Relaxed structures from a DFT study of the Σ5 (210)[001] symmetric tilt grain boundary in CsCl-type IrAl

They can include metastable forms and reference structures, such as a clean host or a free molecule. Learned potentials proposed many of the starting structures, and made any amorphous part.

One form of the boundary (IrAl), relaxed in r2SCAN:
{"group": "Pmn2_1", "cell": {"a": 2.994, "b": 6.694, "c": 25.218}, "sites": [["Al", "2a", 0, 0.1531, 0.0155], ["Al", "2a", 0, 0.3499, 0.848], ["Al", "2a", 0, 0.3546, 0.1232], ["Al", "2a", 0, 0.547, 0.2308], ["Al", "2a", 0, 0.5478, 0.9611], ["Al", "2a", 0, 0.7526, 0.0699], ["Al", "2a", 0, 0.7653, 0.8001], ["Al", "2a", 0, 0.942, 0.9117], ["Al", "2a", 0, 0.9587, 0.1771], ["Ir", "2a", 0, 0.1515, 0.4901], ["Ir", "2a", 0, 0.1634, 0.7511], ["Ir", "2a", 0, 0.3439, 0.6474], ["Ir", "2a", 0, 0.3632, 0.3802], ["Ir", "2a", 0, 0.5467, 0.5426], ["Ir", "2a", 0, 0.7409, 0.7013], ["Ir", "2a", 0, 0.7495, 0.4372], ["Ir", "2a", 0, 0.9452, 0.5951], ["Ir", "2a", 0, 0.9582, 0.3364]]}

One form of the boundary (34 Al and 34 Ir atoms), relaxed in r2SCAN:
68
Lattice="5.9872 0 0 2.9936 6.6939 0 0 0 23.6351" pbc="T T T"
Al 2.986 0.127 0.28
Al 5.995 0.127 0.28
Ir 1.497 2.15 0.923
Ir 4.49 2.142 0.913
Al 3.003 4.132 1.661
Al 5.978 4.132 1.661
Ir 4.49 6.172 2.245
Ir 7.484 6.162 2.244
Al 2.986 1.509 2.96
Al 5.994 1.509 2.96
Ir 4.49 3.484 3.618
Ir 7.484 3.496 3.642
Al 2.986 5.547 4.279
Al 5.995 5.547 4.279
Ir 1.497 0.844 4.894
Ir 4.49 0.888 4.886
Al 2.956 2.767 5.975
Al 6.025 2.767 5.975
Ir 4.49 4.821 6.154
Ir 7.484 4.893 6.218
Al 4.49 0.699 7.284
Ir 1.497 0.638 7.528
Al 3.053 5.253 8.134
Al 5.927 5.253 8.134
Ir 4.49 3.109 8.63
Ir 1.497 3.267 8.673
Al 2.953 1.267 9.44
Al 6.027 1.267 9.44
Ir 4.49 5.931 10.132
Ir 7.484 5.951 10.075
Al 2.998 3.885 10.669
Al 5.983 3.885 10.669
Ir 1.497 1.918 11.442
Ir 4.49 1.898 11.418
Al 2.986 6.567 12.098
Al 5.995 6.567 12.098
Ir 7.484 4.544 12.741
Ir 4.49 4.552 12.73
Al 3.003 2.562 13.479
Al 5.978 2.562 13.479
Ir 1.497 0.532 14.061
Ir 4.49 0.522 14.063
Al 2.986 5.185 14.777
Al 5.994 5.185 14.777
Ir 4.49 3.21 15.436
Ir 1.497 3.198 15.46
Al 2.986 1.146 16.096
Al 5.995 1.146 16.096
Ir 4.49 5.806 16.704
Ir 7.484 5.85 16.712
Al 2.956 3.927 17.793
Al 6.025 3.927 17.793
Ir 1.497 1.801 18.036
Ir 4.49 1.873 17.972
Al 4.49 5.995 19.102
Ir 7.484 6.055 19.346
Al 3.053 1.441 19.951
Al 5.927 1.441 19.951
Ir 4.49 3.585 20.447
Ir 7.484 3.427 20.491
Al 2.953 5.427 21.257
Al 6.027 5.427 21.257
Ir 1.497 0.743 21.893
Ir 4.49 0.763 21.95
Al 2.998 2.809 22.486
Al 5.983 2.809 22.486
Ir 4.49 4.796 23.235
Ir 7.484 4.775 23.26

One form of the boundary (34 Al and 34 Ir atoms), relaxed in r2SCAN:
68
Lattice="5.9872 0 0 0 6.6939 0 0 0 23.6497" pbc="T T T"
Al 1.506 0.789 0.523
Al 4.501 0.787 0.53
Ir 0.01 2.819 1.109
Ir 3.003 2.826 1.115
Al 1.52 4.859 1.824
Al 4.489 4.857 1.827
Ir 0.011 0.15 2.502
Ir 3.002 0.142 2.49
Al 1.492 2.201 3.145
Al 4.509 2.205 3.146
Ir 0.014 4.245 3.752
Ir 3.002 4.188 3.762
Al 4.469 6.137 4.782
Al 1.53 6.105 4.885
Ir 2.992 1.494 5.024
Ir 0.002 1.542 5.089
Al 5.892 4.053 6.144
Ir 3.016 3.991 6.401
Al 1.529 1.93 7.001
Al 4.446 1.898 7.008
Ir 5.98 6.488 7.498
Ir 2.98 6.588 7.561
Al 1.512 4.608 8.295
Al 4.452 4.619 8.326
Ir 2.986 2.584 9.004
Ir 5.979 2.599 8.952
Al 1.48 0.537 9.54
Al 4.488 0.537 9.544
Ir 2.98 5.251 10.317
Ir 5.98 5.254 10.29
Al 1.482 3.218 10.971
Al 4.487 3.219 10.972
Ir 2.983 1.199 11.606
Ir 5.978 1.198 11.612
Al 4.482 5.905 12.347
Al 1.486 5.907 12.355
Ir 2.984 3.868 12.94
Ir 5.978 3.875 12.933
Al 4.467 1.835 13.649
Al 1.498 1.837 13.652
Ir 5.976 6.544 14.327
Ir 2.986 6.551 14.315
Al 1.479 4.489 14.971
Al 4.495 4.493 14.97
Ir 5.973 2.449 15.577
Ir 2.985 2.505 15.587
Al 1.518 0.557 16.607
Al 4.458 0.589 16.71
Ir 2.995 5.199 16.848
Ir 5.985 5.152 16.913
Al 0.095 2.641 17.969
Ir 2.971 2.703 18.226
Al 1.541 4.796 18.833
Al 4.458 4.764 18.826
Ir 0.007 0.206 19.322
Ir 3.008 0.106 19.386
Al 4.475 2.086 20.12
Al 1.536 2.075 20.151
Ir 0.008 4.094 20.776
Ir 3.001 4.11 20.828
Al 1.5 6.157 21.369
Al 4.507 6.157 21.365
Ir 0.007 1.44 22.115
Ir 3.007 1.443 22.142
Al 1.5 3.475 22.797
Al 4.505 3.476 22.796
Ir 0.01 5.496 23.437
Ir 3.004 5.494 23.43

The cleaved cell (34 Al and 34 Ir atoms), relaxed in r2SCAN:
68
Lattice="5.9872 0 0 2.9936 6.6939 0 0 0 36.6351" pbc="T T F"
Al 5.967 2.332 6.911
Ir 1.549 0.524 7.549
Ir 4.407 0.519 7.551
Al 2.978 5.269 7.916
Al 5.969 5.173 7.954
Ir 1.498 3.277 8.688
Ir 4.454 3.274 8.693
Al 5.97 1.188 9.4
Al 2.977 1.257 9.402
Ir 4.473 5.861 10.102
Ir 7.466 5.858 10.104
Al 5.968 3.838 10.66
Al 2.978 3.861 10.709
Ir 1.479 1.847 11.419
Ir 4.474 1.841 11.425
Al 2.977 6.51 12.059
Al 5.969 6.512 12.051
Ir 4.478 4.496 12.735
Ir 7.462 4.488 12.736
Al 2.981 2.498 13.455
Al 5.965 2.495 13.455
Ir 1.48 0.467 14.049
Ir 4.471 0.455 14.055
Al 2.967 5.127 14.762
Al 5.979 5.127 14.765
Ir 1.479 3.136 15.437
Ir 4.473 3.147 15.421
Al 2.969 1.089 16.081
Al 5.976 1.088 16.079
Ir 4.473 5.75 16.689
Ir 7.467 5.79 16.704
Al 2.94 3.859 17.744
Al 6.003 3.865 17.759
Ir 1.478 1.748 18.021
Ir 4.473 1.814 17.959
Al 4.448 5.926 19.081
Ir 7.473 5.997 19.338
Al 3.032 1.373 19.936
Al 5.909 1.379 19.94
Ir 4.47 3.517 20.435
Ir 7.465 3.36 20.483
Al 2.935 5.364 21.239
Al 6.006 5.365 21.229
Ir 1.478 0.674 21.883
Ir 4.471 0.699 21.948
Al 2.979 2.74 22.473
Al 5.963 2.741 22.472
Ir 4.471 4.734 23.207
Ir 7.463 4.717 23.234
Al 2.965 0.065 23.921
Al 5.977 0.065 23.921
Ir 1.477 2.085 24.544
Ir 4.471 2.087 24.551
Al 2.969 4.091 25.241
Al 5.972 4.091 25.242
Ir 4.47 6.097 25.884
Ir 7.464 6.095 25.872
Al 2.956 1.433 26.597
Al 5.984 1.433 26.597
Ir 4.47 3.477 27.166
Ir 7.464 3.498 27.253
Al 2.93 5.488 28.031
Al 6.01 5.488 28.031
Ir 4.47 0.801 28.467
Ir 1.477 0.836 28.56
Al 3.02 2.725 29.238
Al 5.92 2.725 29.237
Ir 4.47 4.67 29.725

The cleaved cell (34 Al and 34 Ir atoms), relaxed in r2SCAN:
68
Lattice="5.9872 0 0 2.9936 6.6939 0 0 0 36.6351" pbc="T T F"
Ir 1.478 0.5 6.917
Al 3.017 5.246 7.399
Al 5.926 5.246 7.399
Ir 7.465 3.348 8.055
Ir 4.472 3.311 8.151
Al 3.014 1.307 8.626
Al 5.929 1.307 8.626
Ir 7.465 6.001 9.381
Ir 4.472 5.987 9.461
Al 2.959 3.931 10.026
Al 5.985 3.932 10.027
Ir 1.478 1.924 10.749
Ir 4.472 1.915 10.762
Al 2.966 6.605 11.391
Al 5.978 6.605 11.391
Ir 4.472 4.584 12.054
Ir 7.465 4.575 12.071
Al 2.979 2.574 12.772
Al 5.964 2.574 12.772
Ir 1.478 0.545 13.385
Ir 4.472 0.533 13.39
Al 2.971 5.204 14.096
Al 5.972 5.204 14.095
Ir 4.472 3.223 14.746
Ir 1.478 3.21 14.767
Al 2.969 1.165 15.411
Al 5.974 1.165 15.41
Ir 4.472 5.825 16.026
Ir 7.465 5.86 16.031
Al 2.939 3.936 17.081
Al 6.003 3.94 17.088
Ir 4.472 1.891 17.289
Ir 1.477 1.821 17.352
Al 4.459 5.998 18.422
Ir 7.47 6.062 18.662
Al 3.031 1.442 19.265
Al 5.911 1.445 19.267
Ir 7.466 3.43 19.812
Ir 4.471 3.58 19.771
Al 2.937 5.43 20.567
Al 6.006 5.432 20.56
Ir 1.478 0.743 21.211
Ir 4.472 0.765 21.269
Al 2.976 2.805 21.807
Al 5.967 2.806 21.802
Ir 4.473 4.799 22.541
Ir 7.464 4.784 22.567
Al 2.967 0.133 23.236
Al 5.976 0.13 23.236
Ir 1.474 2.142 23.879
Ir 4.476 2.143 23.869
Al 2.978 4.141 24.572
Al 5.965 4.141 24.579
Ir 4.472 6.164 25.209
Ir 7.465 6.167 25.21
Al 2.975 1.504 25.915
Al 5.968 1.482 25.962
Ir 4.472 3.495 26.522
Ir 7.464 3.498 26.526
Al 2.973 5.512 27.242
Al 5.971 5.586 27.249
Ir 1.492 0.909 27.926
Ir 4.456 0.912 27.929
Al 5.969 2.806 28.687
Al 2.975 2.891 28.721
Ir 4.533 4.838 29.084
Ir 7.407 4.84 29.089
Al 8.961 6.661 29.718
